Relaxed structures: Fm-3m CoSi2(111) on R-3m MgAl2Se4(0001)

1 cell of CoSi2(111) on 1 of MgAl2Se4(0001), with [01-1] along [1-210]; the film is strained by +3.2% and +3.2% in the plane and −1.8% along its normal. The learned potential PET-MAD placed the film on the substrate, for up to three pairs of terminations. DFT then relaxed up to 6 Å on each side of the interface, with the rest of the substrate held and the rest of the film rigid, and the same atoms of each slab alone.

The interface (4 Al, 4 Co, 2 Mg, 8 Se and 8 Si atoms), relaxed in r2SCAN+rVV10:
26
Lattice="3.8742 0 0 -1.9371 3.3551 0 0 0 50.4" pbc="T T F"
Se 1.94 1.104 7.209
Al 0.003 2.222 8.269
Se 0.001 2.236 10.552
Mg 1.937 1.118 11.986
Se 0 0 13.419
Al 0 0 15.703
Se 1.937 1.118 16.756
Se 0 0 20.074
Al 1.937 1.118 21.126
Se 1.937 1.118 23.411
Mg 0 0 24.843
Se 0 2.236 26.276
Al 0.002 2.233 28.561
Se -1.935 3.352 29.613
Si 3.839 0.047 33.089
Co 1.899 1.167 33.655
Si -0.035 2.284 34.323
Si 1.895 1.171 35.922
Co -0.041 2.289 36.625
Si 3.837 0.05 37.299
Si 0.017 2.255 38.909
Co 0.017 0.014 39.615
Si 1.953 1.137 40.334
Si 0.021 0.018 41.923
Co 1.96 1.136 42.617
Si 0.019 2.254 43.199

The strained slab of Fm-3m CoSi2(111) alone (4 Co and 8 Si atoms), relaxed in r2SCAN+rVV10:
12
Lattice="3.8742 0 0 -1.9371 3.3551 0 0 0 24" pbc="T T F"
Si 3.841 0.057 6.95
Co 1.903 1.176 7.529
Si -0.031 2.293 8.204
Si 1.894 1.182 9.794
Co -0.039 2.299 10.505
Si 3.837 0.061 11.18
Si -0.024 2.294 12.791
Co -0.024 0.054 13.496
Si 1.912 1.177 14.216
Si -0.02 0.058 15.804
Co 1.919 1.175 16.498
Si -0.022 2.293 17.081
